Relaxed structures from a DFT study of W on Ga's site in Ga2O3 (C2/m)

They can include metastable forms and reference structures, such as a clean host or a free molecule. Learned potentials proposed many of the starting structures, and made any amorphous part.

A periodic cell (Ga67O102W, charge +1, net moment 2 μB), relaxed in HSE06:
170
Lattice="-3.3507 -4.5598 -11.2842 -1.3888 -12.1593 5.641 -10.8679 6.0797 -5.6454" pbc="T T T"
Ga -13.52 1.516 -15.264
O -13.058 -4.561 -13.495
O -13.069 -1.517 -13.493
O -13.053 1.525 -13.491
Ga -10.172 -3.044 -12.949
Ga -10.173 -0.009 -12.948
O -9.184 -4.564 -12.662
O -9.182 -1.525 -12.658
Ga -13.402 -6.08 -12.339
Ga -13.394 -3.042 -12.339
Ga -13.391 0.005 -12.335
O -11.512 -6.084 -11.653
O -11.515 -3.037 -11.654
O -5.386 -4.565 -11.647
O -11.512 0.002 -11.65
O -13.568 -7.604 -10.927
O -7.438 -6.081 -10.935
O -13.565 -4.56 -10.933
O -7.437 -3.046 -10.927
O -13.565 -1.516 -10.93
Ga -11.685 -7.594 -10.253
Ga -11.685 -4.545 -10.256
Ga -11.682 -10.643 -10.243
Ga -5.551 -6.081 -10.243
Ga -5.549 -3.05 -10.237
Ga -11.682 -1.514 -10.241
Ga -11.686 1.519 -10.233
O -9.768 -7.594 -9.888
O -3.642 -6.083 -9.908
O -9.778 -4.54 -9.929
O -9.773 -1.514 -9.916
O -9.772 1.514 -9.917
Ga -8.789 -9.125 -9.681
Ga -8.79 -6.055 -9.666
Ga -8.781 -3.027 -9.635
Ga -8.785 -0.002 -9.615
O -12.016 -12.159 -9.082
O -12.016 -9.115 -9.087
O -5.909 -7.603 -9.078
O -12.035 -6.069 -9.104
O -5.898 -4.567 -9.079
O -12.031 -3.032 -9.086
O -5.892 -1.531 -9.079
O -12.027 0.003 -9.08
O -12.011 3.043 -9.079
O -8.367 -9.145 -7.855
O -8.348 -6.008 -7.88
O -8.319 -3.006 -7.859
O -8.325 -12.183 -7.849
O -8.317 0.014 -7.847
Ga -5.434 -13.682 -7.305
Ga -5.43 -10.647 -7.306
Ga -11.617 -9.144 -7.312
Ga -5.376 -7.597 -7.33
Ga -11.622 -6.03 -7.334
Ga -5.442 -4.56 -7.306
Ga -11.575 -3.018 -7.312
Ga -5.441 -1.523 -7.304
Ga -11.565 0.01 -7.306
Ga -11.562 3.045 -7.302
O -4.445 -12.163 -7.016
O -10.579 -10.635 -7.019
O -4.44 -9.128 -7.011
O -10.629 -7.579 -7.041
O -4.438 -6.069 -7.009
O -10.59 -4.545 -7.026
O -4.456 -3.043 -7.01
O -10.576 -1.508 -7.018
O -10.572 1.526 -7.016
O -10.569 4.563 -7.023
Ga -8.66 -13.711 -6.692
Ga -8.676 -10.727 -6.655
W -8.679 -7.625 -6.671
Ga -8.676 -4.491 -6.704
Ga -2.548 -3.039 -6.685
Ga -8.667 -1.494 -6.69
Ga -8.663 1.527 -6.682
O -6.774 -13.684 -6.005
O -6.778 -10.642 -6.009
O -12.913 -9.118 -5.999
O -6.756 -7.621 -6.03
O -12.911 -6.079 -6.006
O -6.786 -4.577 -6.001
O -6.78 -1.521 -6.004
O -6.776 1.521 -5.999
O -8.828 -12.178 -5.273
O -8.822 -9.187 -5.262
O -8.843 -6.075 -5.297
O -2.698 -4.556 -5.28
O -8.832 -3.036 -5.286
O -2.702 -1.521 -5.278
O -8.829 0.004 -5.281
O -8.825 3.044 -5.281
Ga -6.928 -12.182 -4.59
Ga -6.905 -9.162 -4.559
Ga -13.073 -7.599 -4.595
Ga -6.907 -6.045 -4.561
Ga -6.942 -3.025 -4.598
Ga -6.942 0.005 -4.592
Ga -6.937 3.039 -4.594
O -5.028 -15.204 -4.269
O -5.021 -12.164 -4.27
O -5.012 -9.127 -4.269
O -11.139 -7.605 -4.302
O -5.017 -6.083 -4.273
O -11.154 -4.557 -4.282
O -5.034 -3.045 -4.269
O -11.161 -1.516 -4.273
O -5.033 -0.003 -4.272
O -11.158 1.522 -4.268
Ga -4.038 -13.687 -3.978
Ga -4.024 -10.651 -3.978
Ga -10.185 -9.133 -3.957
Ga -4.024 -7.604 -3.98
Ga -10.19 -6.075 -3.96
Ga -4.033 -4.557 -3.983
Ga -10.174 -3.034 -3.981
Ga -4.047 -1.522 -3.986
Ga -10.17 0.001 -3.982
Ga -10.164 3.04 -3.985
O -7.272 -7.597 -3.464
O -7.273 -10.661 -3.429
O -7.292 -4.55 -3.435
O -7.287 -1.518 -3.44
O -7.284 1.522 -3.437
O -3.579 -13.683 -2.203
O -3.575 -10.646 -2.202
O -9.7 -9.114 -2.2
O -3.581 -7.603 -2.206
O -9.701 -6.079 -2.204
O -3.58 -4.563 -2.209
O -9.709 -3.042 -2.21
O -3.578 -1.526 -2.215
O -3.575 1.506 -2.212
Ga -6.828 -7.599 -1.671
Ga -6.826 -4.555 -1.659
Ga -6.824 -1.521 -1.669
Ga -6.823 -10.646 -1.649
O -5.838 -12.166 -1.371
O -5.839 -9.119 -1.388
O -5.839 -6.079 -1.385
O -11.962 -4.561 -1.379
O -5.836 -3.04 -1.365
Ga -3.922 -6.085 -1.056
Ga -3.918 -3.041 -1.062
Ga -3.921 -0.01 -1.057
Ga -3.934 -12.164 -1.043
Ga -3.926 -9.123 -1.048
Ga -10.051 -7.596 -1.038
Ga -10.055 -4.556 -1.045
O -2.041 -9.116 -0.362
O -8.161 -7.597 -0.367
O -2.038 -6.076 -0.361
O -8.161 -4.558 -0.359
O -2.036 -3.04 -0.361
O -4.085 -4.559 0.35
O -4.091 -10.64 0.36
O -4.091 -7.597 0.359
O -10.216 -6.08 0.361
Ga -2.206 -10.634 1.047
Ga -2.205 -7.597 1.047
Ga -2.195 -4.563 1.039
O -6.416 -9.124 1.366
O -6.417 -6.086 1.375
Ga -5.431 -10.645 1.657
Ga -5.427 -7.609 1.657
O -2.526 -12.16 2.202
O -2.543 -9.118 2.205
O -2.555 -6.073 2.208
Ga -2.084 -12.159 3.982
